Relaxed structures: Cmcm NiB(010) on Fm-3m Cu(110)

6 cells of NiB(010) on 6 of Cu(110), with [001] along [1-1-1]; the film is strained by +4.5% and +0.2% in the plane and −1.2% along its normal. The learned potential PET-MAD placed the film on the substrate, for up to three pairs of terminations. DFT then relaxed up to 6 Å on each side of the interface, with the rest of the substrate held and the rest of the film rigid, and the same atoms of each slab alone.

The interface (36 B, 60 Cu and 36 Ni atoms), relaxed in r2SCAN+rVV10:
132
Lattice="5.0479 3.5694 0 -5.0479 7.1388 0 0 0 35.84" pbc="T T F"
Cu -1.258 1.783 6.977
Cu 1.266 1.783 6.977
Cu -3.782 5.352 6.977
Cu -1.258 5.352 6.977
Cu 1.266 5.352 6.977
Cu -1.258 8.921 6.977
Cu -2.52 3.568 8.113
Cu 0.004 3.568 8.113
Cu 2.528 3.568 8.113
Cu -5.044 7.137 8.113
Cu -2.52 7.137 8.113
Cu 0.004 7.137 8.113
Cu -1.257 1.785 9.41
Cu 1.267 1.785 9.41
Cu -3.781 5.354 9.41
Cu -1.257 5.354 9.41
Cu 1.267 5.354 9.41
Cu -1.257 8.924 9.41
Cu 0.001 0 10.645
Cu -2.523 3.569 10.645
Cu 0.001 3.569 10.645
Cu 2.525 3.569 10.645
Cu -2.523 7.139 10.645
Cu 0.001 7.139 10.645
Cu -1.262 1.785 11.883
Cu 1.262 1.785 11.883
Cu -3.786 5.354 11.883
Cu -1.262 5.354 11.883
Cu 1.262 5.354 11.883
Cu -1.262 8.924 11.883
Cu -0.007 3.575 13.066
Cu 2.534 3.605 13.132
Cu -0.032 7.122 13.134
Cu 2.534 7.098 13.134
Cu -5.024 7.15 13.118
Cu -2.54 7.152 13.238
Cu 1.246 1.844 14.315
Cu -1.342 5.315 14.32
Cu 1.292 5.417 14.396
Cu 1.233 8.782 14.424
Cu -1.188 9.019 14.364
Cu 3.802 5.295 14.519
Cu 0.008 3.663 15.432
Cu 2.38 3.529 15.642
Cu -0.249 6.904 15.65
Cu -4.737 7.152 15.574
Cu -2.445 3.592 15.706
Cu -2.417 8.162 16.134
Cu -2.614 5.915 16.461
Cu 0.551 1.975 16.996
Cu 1.403 5.63 16.959
Cu -0.087 8.816 16.959
Cu 3.764 3.812 17.427
Cu -0.81 4.564 17.359
Cu -0.556 6.746 18.199
Cu -4.101 7.023 18.187
Cu 1.904 7.95 18.224
Cu -1.499 2.433 18.265
Cu 1.383 3.779 18.319
Cu -2.183 8.799 18.363
Ni 0.74 1.897 19.792
Ni 3.403 3.763 19.839
Ni -0.841 4.368 19.798
Ni 1.56 6.017 19.772
Ni 0.008 8.576 19.787
Ni -2.472 6.671 19.869
B -1.306 2.256 20.326
B -2.957 4.604 20.293
B -0.439 6.429 20.308
B -4.604 7.004 20.309
B 1.241 3.999 20.352
B -2.106 8.802 20.366
B -0.032 3.132 21.281
B 2.495 4.925 21.29
B -1.684 5.492 21.305
B 0.827 7.304 21.258
B -3.367 7.9 21.289
B -0.836 9.695 21.3
Ni -0.425 1.058 21.882
Ni 2.084 2.834 21.885
Ni -2.129 3.435 21.868
Ni 0.4 5.223 21.882
Ni -3.79 5.801 21.878
Ni -1.248 7.609 21.887
Ni -0.016 3.139 23.352
Ni 2.511 4.924 23.351
Ni -1.691 5.514 23.356
Ni 0.832 7.299 23.351
Ni -3.374 7.889 23.354
Ni -0.845 9.687 23.357
B -0.432 1.057 23.929
B 2.093 2.839 23.933
B -2.116 3.434 23.928
B 0.41 5.219 23.93
B -3.794 5.813 23.93
B -1.271 7.601 23.932
B 0.832 1.947 24.905
B 3.355 3.732 24.905
B -0.851 4.327 24.905
B 1.673 6.112 24.905
B -2.534 6.706 24.905
B -0.01 8.491 24.905
Ni -1.275 2.244 25.465
Ni 1.249 4.029 25.465
Ni -2.958 4.623 25.465
Ni -0.434 6.408 25.465
Ni -4.641 7.003 25.465
Ni -2.117 8.788 25.465
Ni 0.828 1.946 26.938
Ni 3.352 3.73 26.938
Ni -0.855 4.325 26.938
Ni 1.669 6.11 26.938
Ni -2.538 6.705 26.938
Ni -0.013 8.489 26.938
B -1.272 2.245 27.546
B 1.252 4.029 27.546
B -2.954 4.624 27.546
B -0.43 6.409 27.546
B -4.637 7.004 27.546
B -2.113 8.789 27.546
B -0.01 3.137 28.533
B 2.514 4.921 28.533
B -1.693 5.516 28.533
B 0.831 7.301 28.533
B -3.376 7.896 28.533
B -0.852 9.681 28.533
Ni -0.433 1.054 28.936
Ni 2.091 2.838 28.936
Ni -2.115 3.433 28.936
Ni 0.409 5.218 28.936
Ni -3.798 5.813 28.936
Ni -1.274 7.598 28.936

The strained slab of Cmcm NiB(010) alone (36 B and 36 Ni atoms), relaxed in r2SCAN+rVV10:
72
Lattice="5.0479 3.5694 0 -5.0479 7.1388 0 0 0 22.4" pbc="T T F"
Ni 0.832 1.944 6.69
Ni 3.356 3.729 6.69
Ni -0.85 4.324 6.69
Ni 1.674 6.108 6.69
Ni -2.533 6.703 6.69
Ni -0.009 8.488 6.69
B -1.271 2.241 7.064
B 1.253 4.026 7.064
B -2.953 4.621 7.064
B -0.429 6.406 7.064
B -4.636 7 7.064
B -2.112 8.785 7.064
B -0.009 3.134 8.056
B 2.515 4.918 8.056
B -1.691 5.513 8.056
B 0.832 7.298 8.056
B -3.374 7.893 8.056
B -0.85 9.678 8.056
Ni -0.429 1.052 8.675
Ni 2.095 2.836 8.675
Ni -2.112 3.431 8.675
Ni 0.412 5.216 8.675
Ni -3.795 5.811 8.675
Ni -1.271 7.595 8.675
Ni -0.009 3.134 10.136
Ni 2.515 4.918 10.136
Ni -1.691 5.513 10.136
Ni 0.833 7.298 10.136
Ni -3.374 7.893 10.136
Ni -0.85 9.678 10.136
B -0.43 1.052 10.71
B 2.094 2.837 10.71
B -2.112 3.431 10.71
B 0.411 5.216 10.71
B -3.795 5.811 10.71
B -1.271 7.596 10.71
B 0.833 1.944 11.684
B 3.357 3.728 11.684
B -0.85 4.323 11.684
B 1.674 6.108 11.684
B -2.533 6.703 11.684
B -0.009 8.488 11.684
Ni -1.274 2.24 12.245
Ni 1.25 4.025 12.245
Ni -2.957 4.62 12.245
Ni -0.433 6.405 12.245
Ni -4.639 7 12.245
Ni -2.116 8.784 12.245
Ni 0.829 1.942 13.718
Ni 3.353 3.727 13.718
Ni -0.854 4.322 13.718
Ni 1.67 6.106 13.718
Ni -2.536 6.701 13.718
Ni -0.012 8.486 13.718
B -1.271 2.241 14.326
B 1.253 4.026 14.326
B -2.953 4.621 14.326
B -0.429 6.405 14.326
B -4.636 7 14.326
B -2.112 8.785 14.326
B -0.009 3.133 15.312
B 2.515 4.918 15.312
B -1.692 5.513 15.312
B 0.832 7.297 15.312
B -3.374 7.892 15.312
B -0.85 9.677 15.312
Ni -0.432 1.05 15.715
Ni 2.092 2.835 15.715
Ni -2.114 3.43 15.715
Ni 0.41 5.215 15.715
Ni -3.797 5.809 15.715
Ni -1.273 7.594 15.715
